Relaxed structures: Ta10Nb3

One point defect at a time was put into Ta10Nb3: Nb vacancy (site 2 of 2); Ta vacancy (next to 8 Ta). The perfect cell has 26 atoms. Its lattice was held, and the atoms relaxed.

A neutral Nb vacancy (site 2 of 2) in Ta10Nb3 (P-1), 26-atom cell, relaxed in r2SCAN:
25
Lattice="-4.9979 -5.4653 -0.0045 5.9825 -5.4449 -0.0004 -0.5087 3.471 7.8356" pbc="T T T"
Nb 0.469 -5.529 0.015
Nb -0.401 -8.616 0.628
Nb -0.855 -3.087 0.553
Ta -2.035 -6.285 1.119
Ta 3.519 -6.198 1.19
Ta 2.003 -3.79 1.731
Ta -3.459 -3.834 1.774
Ta 0.99 -6.9 2.448
Ta 0.459 -1.445 2.464
Ta -0.519 -4.534 2.993
Ta 4.973 -4.525 3.027
Ta 3.482 -2.167 3.606
Ta -2.006 -2.189 3.653
Ta -2.981 -5.285 4.133
Ta 2.471 -5.266 4.171
Ta 0.961 -2.896 4.829
Ta -4.473 -2.971 4.919
Ta -0.025 -6.006 5.432
Ta -0.442 -0.444 5.481
Ta 3.851 -3.552 6.007
Ta -1.671 -3.661 6.091
Ta -2.99 -1.138 6.616
Ta 2.377 -1.103 6.666
Nb 1.448 -4.32 7.233
Nb -0.414 3.351 7.79

A neutral Nb vacancy (site 2 of 2) in Ta10Nb3 (P-1), 26-atom cell, relaxed in PBEsol:
25
Lattice="-4.9448 -5.4167 0.0028 5.9314 -5.4078 -0.0111 -0.5202 3.4453 7.7883" pbc="T T T"
Nb 0.47 -5.472 0.011
Nb -0.412 -8.54 0.618
Nb -0.868 -3.067 0.559
Ta -2.007 -6.224 1.119
Ta 3.487 -6.151 1.177
Ta 1.98 -3.766 1.724
Ta -3.434 -3.803 1.776
Ta 0.98 -6.847 2.421
Ta 0.454 -1.435 2.441
Ta -0.509 -4.496 2.977
Ta 4.924 -4.496 2.998
Ta -1.994 -2.17 3.627
Ta 3.449 -2.154 3.583
Ta -2.951 -5.239 4.116
Ta 2.449 -5.228 4.15
Ta 0.953 -2.872 4.792
Ta -4.434 -2.938 4.882
Ta -0.025 -5.955 5.397
Ta -0.451 -0.454 5.442
Ta -1.634 -3.619 6.044
Ta 3.836 -3.532 5.971
Ta -2.973 -1.141 6.582
Ta 2.362 -1.117 6.613
Nb 1.429 -4.287 7.184
Nb -0.45 3.357 7.754

A neutral Ta vacancy (next to 8 Ta) in Ta10Nb3 (P-1), 26-atom cell, relaxed in r2SCAN:
25
Lattice="-4.9979 -5.4653 -0.0045 5.9825 -5.4449 -0.0004 -0.5087 3.471 7.8356" pbc="T T T"
Nb 0.003 -0.003 0.024
Nb -0.483 -8.573 0.579
Nb -0.961 -3.125 0.613
Ta -1.945 -6.228 1.112
Ta 3.495 -6.21 1.155
Ta 1.987 -3.817 1.818
Ta -3.437 -3.873 1.905
Ta 0.972 -6.916 2.437
Ta 0.568 -1.335 2.514
Ta 4.872 -4.451 2.978
Ta -0.662 -4.594 3.084
Ta -1.962 -2.073 3.609
Ta 3.362 -2.023 3.669
Ta 2.48 -5.259 4.202
Ta -4.397 -3.044 4.772
Ta 0.936 -3.005 4.837
Ta -0.37 -0.478 5.357
Ta 0.094 -6.059 5.459
Ta -1.61 -3.725 5.951
Ta 3.953 -3.603 6.013
Ta 2.432 -1.188 6.53
Ta -3.003 -1.232 6.599
Nb 1.465 -4.322 7.269
Nb 0.929 1.136 7.301
Nb -0.018 -1.984 7.816

A neutral Ta vacancy (next to 8 Ta) in Ta10Nb3 (P-1), 26-atom cell, relaxed in PBEsol:
25
Lattice="-4.9448 -5.4167 0.0028 5.9314 -5.4078 -0.0111 -0.5202 3.4453 7.7883" pbc="T T T"
Nb 0 -0.002 0.019
Nb -0.471 -8.501 0.579
Nb -0.959 -3.098 0.607
Ta -1.926 -6.175 1.114
Ta 3.468 -6.163 1.149
Ta 1.97 -3.789 1.795
Ta -3.409 -3.839 1.882
Ta 0.965 -6.862 2.41
Ta 0.552 -1.344 2.487
Ta 4.844 -4.43 2.955
Ta -0.636 -4.549 3.054
Ta -1.95 -2.069 3.587
Ta 3.347 -2.035 3.634
Ta 2.457 -5.219 4.171
Ta -4.376 -2.995 4.756
Ta 0.927 -2.967 4.806
Ta -0.396 -0.482 5.337
Ta 0.074 -6.002 5.42
Ta -1.589 -3.674 5.923
Ta 3.917 -3.573 5.974
Ta 2.402 -1.178 6.497
Ta -2.989 -1.22 6.572
Nb 1.442 -4.286 7.214
Nb 0.91 1.125 7.25
Nb -0.027 -1.962 7.773
